Relaxed structures from a DFT study of the asymmetric 51.7° grain boundary (6 -8 5)/(2 0 -1) (Σ25) in CsCl-type NiAl

They can include metastable forms and reference structures, such as a clean host or a free molecule. Learned potentials proposed many of the starting structures, and made any amorphous part.

A form of the boundary (117 Al and 117 Ni atoms), relaxed in r2SCAN:
234
Lattice="8.5913 0 -0.0021 -0.9546 10.6726 0.0043 -1.3818 4.9219 30.5109" pbc="T T T"
Al 3.818 5.336 0
Ni 0.527 1.968 0.072
Al 4.74 9.246 0.333
Ni 1.419 5.926 0.383
Al 6.734 2.501 0.477
Ni 2.346 9.83 0.643
Ni 4.359 3.064 0.81
Al 7.606 6.44 0.811
Al -0.015 10.377 1.03
Al 1.963 3.653 1.187
Ni 5.209 6.992 1.271
Ni 6.226 10.892 1.426
Ni 8.166 4.164 1.615
Al 2.813 7.567 1.619
Al 4.804 0.802 1.737
Ni 0.404 8.128 1.965
Ni 2.441 1.382 2.054
Al 5.744 4.723 2.058
Al 6.62 8.652 2.409
Al 0.043 1.917 2.5
Ni 3.358 5.328 2.466
Al 0.944 5.886 2.824
Ni 4.235 9.219 2.752
Ni 6.273 2.434 2.914
Al 1.858 9.77 3.063
Al 3.877 3.045 3.219
Ni 7.115 6.405 3.249
Ni -0.541 10.314 3.49
Ni 1.522 3.643 3.567
Al 4.727 6.985 3.729
Al 5.715 10.828 3.876
Al 7.666 4.138 4.038
Ni 4.31 0.763 4.074
Ni 2.31 7.53 4.135
Al 1.895 1.353 4.429
Al -0.115 8.086 4.447
Ni 5.242 4.71 4.53
Ni 8.111 1.83 4.912
Al 2.851 5.286 5.006
Ni 6.12 8.649 5.085
Ni 0.418 5.877 5.186
Al 3.757 9.149 5.214
Al 5.763 2.403 5.31
Ni 1.276 9.76 5.396
Ni 3.428 2.943 5.545
Al 6.643 6.377 5.679
Al 1.066 3.59 5.905
Ni 4.233 6.86 6.203
Al -0.984 10.211 6.174
Ni 5.151 10.798 6.261
Al 2.694 11.368 6.323
Ni 7.39 4.148 6.435
Al 1.893 7.746 6.609
Ni 1.334 1.386 6.761
Al 5.017 4.45 6.951
Ni -0.547 7.958 7.091
Al 7.525 1.847 7.233
Ni 1.077 5.701 7.518
Ni 5.052 2.003 7.719
Ni 2.854 3.754 7.732
Al 5.612 8.195 7.743
Ni 1.229 9.805 8.004
Al 7.373 5.844 8.205
Al 3.755 10.176 8.281
Al 0.587 3.586 8.425
Al 2.733 1.53 8.578
Ni 3.257 7.818 8.702
Ni 4.995 5.877 8.844
Ni 6.798 3.564 8.906
Ni -0.618 11.998 9.115
Al 0.793 7.599 9.231
Al -1.039 9.674 9.236
Al 2.615 5.481 9.402
Al 4.483 3.426 9.564
Al 5.558 11.845 9.566
Ni 6.933 7.45 9.975
Ni 0.203 5.287 10.122
Ni 5.134 9.457 10.085
Ni 2.122 3.12 10.275
Ni 3.276 11.659 10.297
Al 2.643 9.291 10.617
Al 6.399 5.099 10.76
Al 4.536 7.201 10.759
Al -0.271 2.898 10.856
Al 0.817 11.364 10.875
Ni 2.127 6.986 11.305
Ni 0.266 9.001 11.333
Ni 5.964 2.739 11.442
Ni 3.993 4.883 11.428
Ni 7.035 11.106 11.366
Al -0.262 6.743 12.013
Al 6.496 8.825 12.023
Al 3.61 2.496 12.116
Al 1.636 4.655 12.077
Al 4.658 10.978 12.081
Ni 4.092 8.658 12.65
Ni 1.23 2.281 12.722
Ni -0.765 4.418 12.69
Ni 5.937 6.519 12.707
Ni 2.268 10.749 12.673
Al 3.551 6.337 13.331
Al 1.699 8.431 13.288
Al -0.159 10.549 13.317
Al 6.485 12.706 13.331
Al 5.464 4.2 13.359
Ni 6.07 10.349 13.941
Ni 3.082 3.996 14.006
Ni 1.163 6.12 13.978
Ni -0.687 8.209 13.973
Ni 4.115 12.505 13.985
Al 0.694 3.771 14.623
Al 7.373 5.884 14.626
Al 5.508 8.015 14.605
Al 3.66 10.133 14.604
Al 1.721 12.278 14.604
Ni 1.277 9.924 15.222
Ni -0.654 12.075 15.231
Ni 6.901 3.532 15.278
Ni 4.97 5.682 15.286
Ni 3.124 7.803 15.254
Al 4.526 3.328 15.904
Al 2.587 5.473 15.905
Al 0.739 7.591 15.904
Al -1.126 9.722 15.883
Al 5.553 11.836 15.885
Ni 2.132 3.101 16.523
Ni 6.934 7.397 16.535
Ni 5.084 9.487 16.53
Ni 3.165 11.61 16.503
Ni 0.177 5.257 16.567
Al 0.783 11.407 17.15
Al -0.237 2.9 17.178
Al 6.406 5.057 17.192
Al 4.548 7.175 17.22
Al 2.696 9.269 17.177
Ni 3.98 4.857 17.836
Ni 0.31 9.087 17.802
Ni 7.012 11.188 17.818
Ni 5.017 13.326 17.787
Ni 2.155 6.948 17.859
Al 1.589 4.628 18.428
Al 4.611 10.951 18.431
Al 2.638 13.11 18.392
Al -0.249 6.781 18.485
Al 6.509 8.863 18.495
Ni -0.787 4.5 19.143
Ni 2.254 10.723 19.081
Ni 0.283 12.867 19.067
Ni 5.982 6.605 19.176
Ni 4.12 8.62 19.203
Al 5.43 4.242 19.633
Al 1.711 8.405 19.75
Al -0.151 10.507 19.749
Al 6.518 12.708 19.653
Al 3.604 6.315 19.891
Ni 2.971 3.947 20.211
Ni 4.125 12.486 20.233
Ni 1.113 6.149 20.424
Ni 6.045 10.32 20.386
Ni -0.686 8.156 20.534
Al 0.69 3.761 20.942
Al 1.764 12.18 20.944
Al 3.632 10.125 21.107
Al 7.286 5.932 21.272
Al 5.454 8.008 21.278
Ni 6.866 3.608 21.394
Ni -0.551 12.042 21.603
Ni 1.252 9.729 21.665
Ni 2.99 7.788 21.806
Al 3.515 14.076 21.931
Al 5.661 12.021 22.084
Al 2.492 5.43 22.227
Al -1.126 9.762 22.304
Ni 5.018 5.801 22.504
Al 0.636 7.411 22.765
Ni 3.393 11.852 22.777
Ni 1.196 13.603 22.789
Ni 5.17 9.906 22.99
Al -1.277 13.76 23.276
Ni 6.794 7.648 23.418
Al 1.231 11.156 23.558
Ni 4.913 14.22 23.748
Al 4.354 7.86 23.9
Ni -1.143 11.458 24.073
Al 3.553 4.238 24.185
Ni 1.096 4.808 24.248
Al 7.232 5.395 24.335
Ni 2.014 8.747 24.305
Al 5.182 12.016 24.603
Al -0.396 9.229 24.83
Ni 2.819 12.663 24.964
Ni 4.971 5.846 25.113
Al 0.485 13.204 25.198
Al 2.49 6.457 25.294
Ni 5.829 9.729 25.323
Ni 0.127 6.957 25.423
Al 3.396 10.32 25.503
Ni -1.864 13.776 25.597
Ni 1.005 10.896 25.979
Al 6.362 7.52 26.062
Al 4.352 14.253 26.08
Ni 3.937 8.076 26.374
Ni 1.938 14.843 26.434
Al -1.418 11.468 26.471
Al 0.532 4.779 26.633
Al 1.521 8.621 26.78
Ni 4.725 11.963 26.942
Ni 6.788 5.292 27.019
Ni -0.868 9.201 27.259
Al 2.37 12.561 27.289
Al 4.389 5.836 27.445
Ni -0.025 13.172 27.595
Al 5.303 9.721 27.684
Ni 2.013 6.387 27.757
Ni 2.889 10.278 28.043
Al 6.205 13.689 28.008
Al -0.373 6.954 28.1
Ni 5.843 7.478 28.544
Al 0.503 10.883 28.451
Ni 3.806 14.224 28.455
Al 1.443 14.804 28.772
Al 3.434 8.04 28.89
Ni 6.672 11.442 28.892
Ni 0.021 4.714 29.082
Ni 1.039 8.614 29.238
Al 4.285 11.953 29.321
Al 6.262 5.229 29.479
Al -1.359 9.166 29.698
Ni 1.888 12.543 29.699
Ni 3.901 5.777 29.865
Al -0.486 13.106 30.031
Ni 4.829 9.68 30.126
Al 1.508 6.361 30.176
Ni 5.72 13.639 30.437

A form of the boundary (120 Al and 120 Ni atoms), relaxed in r2SCAN:
240
Lattice="8.5913 0 -0.0036 -0.9546 10.6726 -0.0057 -1.0204 -2.0197 31.3037" pbc="T T T"
Al 0 0 0
Ni 4.343 7.279 0.041
Al 0.91 3.929 0.314
Ni 6.195 0.558 0.389
Al 1.963 7.84 0.413
Ni 7.115 4.492 0.691
Al 3.799 1.123 0.822
Ni -0.393 8.388 0.811
Al 4.754 5.032 1.074
Al 5.79 8.954 1.178
Ni 1.4 1.689 1.255
Ni 2.384 5.579 1.374
Al 7.589 2.227 1.621
Ni 3.411 9.49 1.571
Al 0.01 6.127 1.776
Al 0.979 10.085 2.02
Ni 5.194 2.803 2.061
Ni 6.243 6.679 2.108
Ni 8.139 -0.036 2.443
Al 2.812 3.363 2.424
Al 3.855 7.238 2.463
Al 5.733 0.514 2.796
Ni 0.405 3.888 2.771
Ni 1.487 7.79 2.816
Ni 3.324 1.129 3.221
Al 6.63 4.436 3.172
Al 7.689 8.35 3.204
Ni 5.333 8.896 3.547
Ni 4.233 5.018 3.583
Al 0.911 1.661 3.692
Al 1.866 5.522 3.847
Al 2.886 9.497 3.955
Ni 7.086 2.158 4.114
Ni -0.514 6.062 4.226
Ni 0.478 10.064 4.433
Al 4.718 2.86 4.536
Al 5.694 6.651 4.555
Ni 3.303 7.206 4.815
Al 7.607 -0.134 4.933
Ni 2.367 3.39 5.045
Ni 5.19 0.57 5.108
Al -0.033 3.789 5.216
Al 0.94 7.753 5.17
Ni 7.181 8.193 5.511
Al 2.805 1.084 5.587
Ni 6.273 4.613 5.693
Al 4.828 8.889 5.846
Ni 0.342 1.435 6.12
Al 3.929 5.068 6.299
Ni 1.39 5.436 6.258
Ni 2.589 9.543 6.318
Al 6.558 2.367 6.529
Al 0.195 9.734 6.806
Ni 4.063 2.677 7.051
Al 2.584 7.309 7.062
Ni 0.006 7.284 7.405
Ni 5.564 0.424 7.457
Ni 6.521 9.319 7.533
Al 1.568 2.882 7.587
Al 6.16 6.875 7.61
Al -0.505 4.828 7.735
Al 3.269 0.504 8.105
Ni 5.72 4.487 8.288
Al 4.197 8.968 8.295
Ni 7.797 2.444 8.561
Ni 0.85 0.472 8.665
Ni 3.975 6.568 8.738
Ni 1.778 8.88 8.725
Al 5.279 2.186 9.147
Al 3.38 4.289 9.087
Al 1.417 6.414 9.205
Al 7.094 0.117 9.313
Al -0.549 8.667 9.296
Ni 7.611 6.233 9.734
Ni 2.775 2.072 9.816
Ni 0.959 4.079 9.774
Ni 4.682 -0.102 9.997
Ni 5.735 8.288 9.954
Al 7.139 3.897 10.407
Al 5.309 5.945 10.525
Al 2.294 -0.299 10.578
Al 0.428 1.807 10.594
Al 3.298 8.133 10.589
Ni 4.747 3.638 11.094
Ni 2.866 5.749 11.084
Ni 0.934 7.974 11.141
Ni -0.077 -0.552 11.217
Ni 6.612 1.58 11.182
Al 0.459 5.597 11.726
Al 4.216 1.373 11.826
Al 2.348 3.468 11.788
Al 7.163 7.716 11.808
Al 5.204 9.869 11.833
Ni -0.057 3.287 12.44
Ni 6.692 5.36 12.416
Ni 4.78 7.494 12.435
Ni 1.842 1.146 12.512
Ni 2.825 9.687 12.46
Al -0.544 0.927 13.117
Al 6.15 3.047 13.08
Al 4.274 5.151 13.053
Al 2.374 7.296 13.059
Al 0.44 9.449 13.098
Ni 1.882 4.962 13.682
Ni 0 7.084 13.692
Ni 6.651 9.232 13.741
Ni 5.663 0.705 13.753
Ni 3.759 2.826 13.755
Al 3.286 0.484 14.398
Al 1.372 2.632 14.388
Al -0.505 4.749 14.365
Al 6.196 6.865 14.352
Al 4.265 9.01 14.363
Ni 0.894 0.272 15.03
Ni 7.573 2.411 15.019
Ni 5.687 4.522 14.997
Ni 3.807 6.651 14.982
Ni 1.883 8.797 14.996
Al 1.413 6.444 15.625
Al -0.5 8.578 15.639
Al 7.103 0.057 15.663
Al 5.19 2.191 15.677
Al 3.302 4.318 15.651
Ni 4.72 -0.161 16.307
Ni 2.796 1.984 16.32
Ni 0.916 4.114 16.305
Ni -0.97 6.224 16.283
Ni 5.709 8.363 16.272
Al 2.338 -0.375 16.939
Al 0.407 1.77 16.95
Al 7.108 3.886 16.937
Al 5.232 6.003 16.914
Al 3.317 8.151 16.904
Ni 2.845 5.809 17.547
Ni 0.94 7.93 17.549
Ni -0.048 -0.597 17.561
Ni 6.603 1.551 17.61
Ni 4.721 3.673 17.62
Al 6.163 -0.814 18.204
Al 4.229 1.339 18.243
Al 2.329 3.484 18.25
Al 0.453 5.588 18.222
Al 7.147 7.708 18.185
Ni 3.778 -1.052 18.842
Ni 4.761 7.489 18.79
Ni 1.823 1.141 18.867
Ni -0.088 3.275 18.886
Ni 6.66 5.348 18.862
Al 1.399 -1.234 19.469
Al -0.56 0.919 19.494
Al 4.255 5.167 19.514
Al 2.387 7.262 19.476
Al 6.144 3.038 19.576
Ni -0.009 7.055 20.12
Ni 6.68 9.187 20.085
Ni 5.67 0.661 20.161
Ni 3.738 2.886 20.218
Ni 1.857 4.997 20.208
Al 3.305 0.502 20.713
Al 6.175 6.828 20.708
Al 4.309 8.934 20.724
Al 1.295 2.69 20.777
Al -0.536 4.738 20.895
Ni 0.868 0.347 21.348
Ni 1.922 8.737 21.305
Ni 5.644 4.556 21.528
Ni 3.829 6.563 21.486
Ni -1.007 2.403 21.568
Al 7.153 -0.032 22.006
Al -0.491 8.518 21.989
Al 5.186 2.221 22.097
Al 3.223 4.346 22.216
Al 1.324 6.449 22.155
Ni 4.825 -0.245 22.578
Ni 2.628 2.067 22.565
Ni 5.753 8.163 22.638
Ni -1.193 6.191 22.741
Al 2.406 -0.333 23.008
Ni 0.883 4.148 23.014
Al 3.334 8.131 23.197
Al 7.108 3.807 23.567
Al 0.443 1.76 23.692
Al 5.035 5.753 23.715
Ni 0.082 -0.684 23.769
Ni 1.039 8.211 23.845
Ni 6.597 1.351 23.898
Al 4.019 1.326 24.24
Ni 2.54 5.958 24.251
Al 6.409 -1.099 24.496
Al 0.045 6.268 24.773
Ni 4.014 -0.908 24.985
Ni 5.213 3.199 25.044
Al 2.674 3.567 25.003
Ni 6.261 7.2 25.183
Al 1.775 -0.253 25.456
Ni 0.33 4.022 25.609
Al 3.798 7.551 25.716
Ni -0.577 0.442 25.791
Al 5.663 0.882 26.132
Al 6.636 4.846 26.086
Ni 1.414 8.065 26.194
Ni 4.236 5.245 26.257
Al -1.004 8.769 26.369
Ni 3.3 1.429 26.487
Al 0.91 1.984 26.747
Al 1.885 5.775 26.766
Ni 6.126 -1.429 26.869
Ni 7.117 2.573 27.076
Ni -0.483 6.477 27.188
Al 3.717 -0.862 27.347
Al 4.737 3.113 27.455
Al 5.692 6.974 27.61
Ni 2.37 3.617 27.719
Ni 1.27 -0.261 27.755
Al -1.086 0.285 28.098
Al -0.027 4.199 28.13
Ni 3.279 7.506 28.081
Ni 5.116 0.845 28.486
Ni 6.198 4.747 28.531
Al 0.87 8.121 28.506
Al 2.748 1.397 28.84
Al 3.791 5.272 28.878
Ni -1.536 8.671 28.859
Ni 0.36 1.956 29.194
Ni 1.409 5.832 29.242
Al 5.624 -1.45 29.282
Al 6.594 2.508 29.526
Ni 3.192 -0.855 29.731
Al -0.986 6.408 29.681
Ni 4.219 3.056 29.929
Ni 5.203 6.946 30.047
Al 0.813 -0.319 30.124
Al 1.849 3.603 30.228
Ni 6.996 0.247 30.491
Al 2.804 7.512 30.48
Ni -0.512 4.143 30.611
Al 4.64 0.795 30.89
Ni 0.409 8.077 30.914
Al 5.693 4.706 30.988
Ni 2.261 1.356 31.261

A form of the boundary (120 Al and 120 Ni atoms), relaxed in r2SCAN:
240
Lattice="8.5913 0 -0.0079 -0.9546 10.6726 -0.0014 -0.7439 -2.4678 31.4418" pbc="T T T"
Ni 4.296 0 0
Ni 5.323 3.904 0.15
Al -0.069 7.309 0.222
Al 1.932 0.55 0.343
Al 2.901 4.484 0.564
Ni 6.127 7.881 0.641
Ni 8.18 1.084 0.714
Al 5.792 1.66 1.049
Ni 0.503 5.038 1.006
Al 3.746 8.414 1.027
Ni 3.427 2.215 1.379
Al 6.669 5.601 1.43
Ni 1.353 8.971 1.367
Al 1.022 2.764 1.79
Al 7.575 9.518 1.754
Ni 4.261 6.172 1.868
Ni 5.2 10.077 2.111
Ni 7.244 3.304 2.2
Al 1.848 6.739 2.295
Al 3.8 -0.057 2.422
Al 4.822 3.894 2.583
Ni -0.576 7.306 2.692
Ni 1.425 0.49 2.771
Ni 2.429 4.437 2.946
Al 7.655 1.037 3.132
Al 5.637 7.868 3.098
Ni 5.31 1.621 3.384
Al -0.026 5.026 3.413
Ni 3.258 8.409 3.543
Al 2.944 2.16 3.761
Al 0.834 8.944 3.85
Ni 6.141 5.602 3.871
Ni 0.513 2.71 4.149
Al 3.751 6.148 4.313
Ni 7.028 9.507 4.345
Al 6.664 3.273 4.603
Al 4.668 10.11 4.716
Ni 3.186 -0.069 4.775
Ni 1.293 6.77 4.794
Ni 4.273 3.844 4.958
Al 7.514 7.282 5.16
Al 0.903 0.463 5.322
Al 1.901 4.483 5.283
Ni 7.212 1.093 5.485
Ni 5.175 7.769 5.567
Ni 4.748 1.565 5.725
Ni -0.522 5.018 5.762
Ni 2.359 2.244 5.977
Al 2.847 8.355 5.969
Al 5.646 5.338 6.231
Al 0.123 2.835 6.502
Ni 0.587 9.048 6.501
Ni 6.339 3.027 6.97
Al 6.714 9.234 6.977
Al 3.23 0.295 7.162
Al 0.502 6.662 7.261
Al 3.946 3.106 7.431
Al 5.913 0.594 7.47
Ni 1.931 4.586 7.581
Ni 6.424 6.813 7.866
Ni 4.407 8.797 7.918
Ni -0.502 4.547 8.187
Ni 1.61 2.261 8.289
Al 3.872 6.408 8.457
Al 0.98 -0.007 8.577
Al 2.016 8.585 8.599
Al 7.75 2.168 8.81
Al 5.816 4.462 8.816
Ni -0.382 8.351 9.012
Ni 7.225 -0.241 9.28
Ni 5.376 2.086 9.369
Ni 1.549 6.23 9.375
Ni 3.455 4.14 9.502
Al 4.841 -0.374 9.85
Al 7.711 6.106 9.943
Al 5.82 8.134 9.853
Al 3.044 1.717 10.006
Al 1.055 3.9 9.968
Ni 3.431 7.947 10.49
Ni 2.474 -0.636 10.591
Ni 0.642 1.469 10.592
Ni 5.266 5.881 10.635
Ni 7.27 3.724 10.653
Al 0.097 -0.867 11.161
Al 6.811 1.312 11.226
Al 1.011 7.736 11.185
Al 4.885 3.493 11.313
Al 2.933 5.641 11.303
Ni 5.354 9.636 11.804
Ni 4.449 1.087 11.856
Ni 2.496 3.268 11.913
Ni 0.535 5.404 11.877
Ni 7.197 7.513 11.878
Al 2.045 0.885 12.512
Al 0.119 3.027 12.514
Al 6.745 5.197 12.541
Al 4.829 7.33 12.523
Al 2.968 9.424 12.478
Ni -0.331 0.672 13.101
Ni 0.567 9.213 13.12
Ni 6.334 2.818 13.153
Ni 4.366 4.978 13.22
Ni 2.439 7.119 13.176
Al 5.862 0.457 13.778
Al 3.942 2.599 13.8
Al 1.982 4.76 13.817
Al 0.059 6.885 13.801
Al 6.766 9.017 13.782
Ni 3.473 0.248 14.414
Ni 1.559 2.391 14.422
Ni -0.396 4.535 14.435
Ni 4.38 8.806 14.432
Ni 6.26 6.675 14.464
Al 1.064 0.037 15.06
Al 7.758 2.166 15.064
Al 5.823 4.31 15.094
Al 3.877 6.468 15.102
Al 1.987 8.593 15.081
Ni 7.265 -0.184 15.732
Ni 5.38 1.944 15.702
Ni 3.432 4.099 15.72
Ni 1.483 6.254 15.739
Ni -0.401 8.382 15.709
Al 2.987 1.73 16.339
Al 1.041 3.888 16.347
Al 4.877 -0.395 16.359
Al -0.894 6.032 16.376
Al 5.8 8.161 16.381
Ni 2.484 -0.608 17.008
Ni 0.604 1.523 16.976
Ni 7.26 3.663 17.005
Ni 5.305 5.807 17.019
Ni 3.391 7.95 17.026
Al 6.805 1.313 17.64
Al 4.882 3.438 17.624
Al 2.922 5.599 17.641
Al 0.098 -0.819 17.659
Al 1.002 7.741 17.663
Ni 2.498 3.22 18.221
Ni 6.297 -1.015 18.321
Ni 4.425 1.079 18.265
Ni 0.53 5.38 18.287
Ni 7.195 7.526 18.339
Al 2.035 0.868 18.918
Al 0.119 3.001 18.9
Al 6.745 5.171 18.927
Al 4.819 7.313 18.929
Al 3.896 -1.226 18.963
Ni 4.368 4.93 19.527
Ni 1.51 -1.438 19.637
Ni -0.333 0.685 19.563
Ni 6.329 2.794 19.564
Ni 2.415 7.111 19.584
Al 3.931 2.557 20.138
Al 1.979 4.705 20.127
Al 0.053 6.886 20.215
Al 5.853 0.462 20.256
Al 6.766 9.065 20.28
Ni 1.598 2.317 20.806
Ni -0.406 4.474 20.787
Ni 6.222 6.729 20.849
Ni 4.39 8.834 20.85
Ni 3.433 0.251 20.951
Al 3.82 6.481 21.435
Al -0.847 2.092 21.497
Al 5.809 4.298 21.473
Al 1.044 0.064 21.588
Al 2.023 8.572 21.591
Ni 3.409 4.058 21.938
Ni 5.315 1.968 22.065
Ni 1.488 6.112 22.072
Ni -0.361 8.439 22.161
Ni 7.246 -0.153 22.428
Al 1.047 3.736 22.625
Al -0.886 6.03 22.631
Al 4.847 -0.387 22.842
Al 5.884 8.205 22.864
Al 2.992 1.79 22.984
Ni 5.254 5.938 23.152
Ni 7.365 3.651 23.253
Ni 2.457 -0.599 23.522
Ni 0.44 1.385 23.575
Ni 4.933 3.612 23.859
Al 2.918 5.092 24.01
Al 0.951 7.605 23.971
Al 6.362 1.536 24.18
Al 3.634 7.903 24.279
Al 0.15 -1.036 24.464
Ni 0.525 5.171 24.471
Ni 6.277 -0.85 24.94
Al 6.741 5.363 24.939
Al 1.218 2.86 25.209
Al 4.017 -0.157 25.471
Ni 4.505 5.954 25.463
Ni 7.386 3.18 25.678
Ni 2.116 6.633 25.716
Ni 1.688 0.429 25.874
Ni -0.348 7.105 25.955
Al 5.961 7.735 26.119
Al 4.963 3.715 26.157
Al -0.65 0.916 26.281
Ni 2.591 4.354 26.483
Ni 5.571 1.428 26.647
Al 2.196 -1.912 26.725
Ni 3.678 8.267 26.666
Al 0.2 4.925 26.838
Ni -0.164 -1.309 27.095
Al 3.113 2.05 27.128
Ni 6.351 5.488 27.292
Al 6.03 -0.746 27.591
Ni 0.723 2.596 27.57
Al 3.92 6.038 27.68
Ni 3.606 -0.211 27.898
Al 6.89 3.172 28.028
Ni 1.554 6.577 28.057
Al 1.227 0.33 28.342
Al -0.791 7.161 28.308
Ni 4.435 3.761 28.495
Ni 7.439 0.892 28.749
Ni 5.439 7.708 28.669
Al 2.042 4.304 28.858
Al 3.064 8.255 29.019
Al 5.016 1.459 29.146
Ni -0.38 4.894 29.241
Ni 1.664 -1.879 29.33
Ni 2.603 2.026 29.572
Al -0.711 -1.32 29.687
Al 5.842 5.434 29.65
Al 0.195 2.597 30.011
Ni 5.511 -0.773 30.073
Ni 3.437 5.983 30.062
Al 3.118 -0.216 30.414
Ni 6.361 3.16 30.435
Al 1.072 6.538 30.392
Ni -1.316 7.114 30.727
Ni 0.737 0.317 30.8
Al 3.963 3.714 30.877
Al 4.932 7.648 31.098
Al 6.932 0.889 31.219
Ni 1.541 4.294 31.291
